Relaxed structures from a DFT study of these cases:
- Pt in place of one Rh atom 0.5 Å below the Si-terminated MnP-type RhSi(011) surface; axes b < a < c
- Pt in place of one Rh atom 0.8 Å below the Si-terminated MnP-type RhSi(011) surface; axes b < a < c
- Pt in place of one Rh atom 3.3 Å below the Si-terminated MnP-type RhSi(011) surface; axes b < a < c

They can include metastable forms, forms that only their symmetry keeps from distorting, and reference structures, such as a clean host or a free molecule. Many lattices were held, and may come from another functional. Learned potentials proposed many of the starting structures, and made any amorphous part.

A slab (1 Pt, 31 Rh and 32 Si atoms), relaxed in rev-vdW-DF2 with the first 20 atoms held:
64
Lattice="9.0261 0 0 -2.1576 8.7645 0 0 0 23.6" pbc="T T F"
Si 0.008 1.305 5.5
Si 6.682 4.062 5.5
Si 3.442 5.688 5.5
Si 1.09 8.444 5.5
Rh -0.078 3.615 6.226
Rh 4.418 3.594 6.226
Rh -1.174 7.976 6.226
Rh 3.356 7.998 6.226
Rh 2.271 1.739 6.491
Rh 6.801 1.761 6.491
Rh 1.209 6.143 6.491
Rh 5.705 6.121 6.491
Si 4.537 1.292 7.217
Si 2.185 4.05 7.217
Si -1.054 5.675 7.217
Si 5.619 8.432 7.217
Si 1.077 0.468 8.293
Si 7.751 3.225 8.293
Si 4.511 4.85 8.293
Si 2.159 7.607 8.293
Rh 5.502 2.734 9.059
Rh 1.017 2.768 9.057
Rh -0.09 7.116 9.058
Rh 4.454 7.151 9.053
Rh 3.348 0.877 9.281
Rh 7.895 0.924 9.283
Rh 2.3 5.307 9.271
Rh 6.781 5.261 9.277
Si 5.632 0.442 9.999
Si 3.266 3.193 9.994
Si 0.039 4.827 10.003
Si 6.706 7.574 10.005
Si -0.192 2.374 11.111
Si 5.602 4.005 11.108
Si 3.243 6.752 11.102
Si 0.007 8.383 11.111
Rh 2.073 1.93 11.835
Rh 6.565 1.908 11.837
Rh 0.976 6.285 11.825
Rh 5.51 6.311 11.827
Rh 4.43 0.041 12.032
Rh 8.957 0.075 12.039
Rh 7.86 4.434 12.037
Rh 3.356 4.458 12.02
Si 4.329 2.345 12.749
Si 1.104 3.991 12.815
Si -1.249 6.74 12.805
Si 4.543 8.371 12.802
Si 0.978 1.398 13.976
Si 6.874 3.103 13.96
Si 4.404 5.805 13.954
Si 1.24 7.492 13.973
Rh 7.738 0.924 14.614
Rh 3.335 1.059 14.595
Rh 2.157 5.294 14.62
Rh 6.75 5.414 14.61
Rh -1.027 7.916 14.837
Rh 3.458 7.873 14.838
Rh 0.032 3.498 14.862
Pt 4.578 3.555 14.852
Si 5.565 1.404 15.383
Si 2.27 3.034 15.402
Si -0.047 5.822 15.353
Si 5.733 7.426 15.359

A slab (1 Pt, 31 Rh and 32 Si atoms), relaxed in rev-vdW-DF2 with the first 20 atoms held:
64
Lattice="9.0261 0 0 -2.1576 8.7645 0 0 0 23.6" pbc="T T F"
Si 0.008 1.305 5.5
Si 6.682 4.062 5.5
Si 3.442 5.688 5.5
Si 1.09 8.444 5.5
Rh -0.078 3.615 6.226
Rh 4.418 3.594 6.226
Rh -1.174 7.976 6.226
Rh 3.356 7.998 6.226
Rh 2.271 1.739 6.491
Rh 6.801 1.761 6.491
Rh 1.209 6.143 6.491
Rh 5.705 6.121 6.491
Si 4.537 1.292 7.217
Si 2.185 4.05 7.217
Si -1.054 5.675 7.217
Si 5.619 8.432 7.217
Si 1.077 0.468 8.293
Si 7.751 3.225 8.293
Si 4.511 4.85 8.293
Si 2.159 7.607 8.293
Rh -0.094 7.118 9.044
Rh 5.503 2.734 9.065
Rh 1.017 2.768 9.054
Rh 4.454 7.15 9.058
Rh 3.348 0.88 9.277
Rh 7.897 0.922 9.281
Rh 2.302 5.304 9.273
Rh 6.78 5.26 9.277
Si 5.633 0.443 10.003
Si 3.27 3.196 10.003
Si 0.037 4.825 9.992
Si 6.705 7.572 10.005
Si -0.191 2.365 11.105
Si 5.602 4 11.115
Si 3.244 6.751 11.108
Si 0.007 8.388 11.099
Rh 2.083 1.932 11.824
Rh 6.572 1.906 11.836
Rh 0.97 6.289 11.795
Rh 5.508 6.31 11.83
Rh 4.429 0.047 12.033
Rh 8.965 0.068 12.04
Rh 7.861 4.433 12.031
Rh 3.356 4.461 12.043
Si 4.344 2.36 12.806
Si 1.094 3.983 12.78
Si -1.24 6.732 12.798
Si 4.54 8.367 12.803
Si 1.237 7.49 13.943
Si 0.978 1.412 13.962
Si 6.844 3.119 13.98
Si 4.447 5.778 13.981
Rh 7.743 0.93 14.585
Rh 3.32 1.03 14.596
Rh 6.761 5.419 14.612
Pt 2.182 5.332 14.708
Rh 0.055 3.525 14.846
Rh 4.558 3.527 14.845
Rh -1.022 7.918 14.82
Rh 3.464 7.877 14.849
Si 5.551 1.435 15.341
Si 2.298 2.992 15.408
Si -0.076 5.843 15.409
Si 5.738 7.444 15.358

A slab (1 Pt, 31 Rh and 32 Si atoms), relaxed in rev-vdW-DF2 with the first 20 atoms held:
64
Lattice="9.0261 0 0 -2.1576 8.7645 0 0 0 23.6" pbc="T T F"
Si 0.008 1.305 5.5
Si 6.682 4.062 5.5
Si 3.442 5.688 5.5
Si 1.09 8.444 5.5
Rh -0.078 3.615 6.226
Rh 4.418 3.594 6.226
Rh -1.174 7.976 6.226
Rh 3.356 7.998 6.226
Rh 2.271 1.739 6.491
Rh 6.801 1.761 6.491
Rh 1.209 6.143 6.491
Rh 5.705 6.121 6.491
Si 4.537 1.292 7.217
Si 2.185 4.05 7.217
Si -1.054 5.675 7.217
Si 5.619 8.432 7.217
Si 1.077 0.468 8.293
Si 7.751 3.225 8.293
Si 4.511 4.85 8.293
Si 2.159 7.607 8.293
Rh 5.503 2.735 9.058
Rh 1.018 2.768 9.063
Rh -0.087 7.112 9.055
Rh 4.45 7.152 9.06
Rh 3.337 0.886 9.255
Rh 7.901 0.919 9.285
Rh 2.303 5.304 9.278
Rh 6.783 5.257 9.289
Si 5.632 0.454 9.965
Si 3.272 3.19 10.009
Si 0.043 4.824 10.016
Si 6.704 7.567 10.013
Si -0.177 2.357 11.122
Si 5.618 3.983 11.123
Si 3.285 6.699 11.103
Si -0.004 8.362 11.097
Rh 2.1 1.91 11.836
Rh 6.58 1.883 11.849
Rh 1.006 6.288 11.853
Rh 5.528 6.296 11.866
Rh 8.974 0.06 12.048
Rh 3.378 4.439 12.049
Pt 4.456 0.031 12.05
Rh 7.883 4.417 12.051
Si 4.358 2.379 12.846
Si 1.123 3.97 12.824
Si -1.221 6.73 12.827
Si 4.585 8.338 12.873
Si 1.005 1.363 13.992
Si 6.853 3.075 14.001
Si 4.43 5.747 14.012
Si 1.266 7.449 14.048
Rh 7.768 0.888 14.636
Rh 3.354 1.005 14.616
Rh 2.173 5.27 14.628
Rh 6.775 5.391 14.611
Rh 0.049 3.463 14.857
Rh 4.594 3.501 14.89
Rh 3.498 7.838 14.915
Rh -1 7.883 14.868
Si 5.576 1.403 15.395
Si 2.319 3.009 15.374
Si -0.031 5.774 15.385
Si 5.766 7.393 15.398
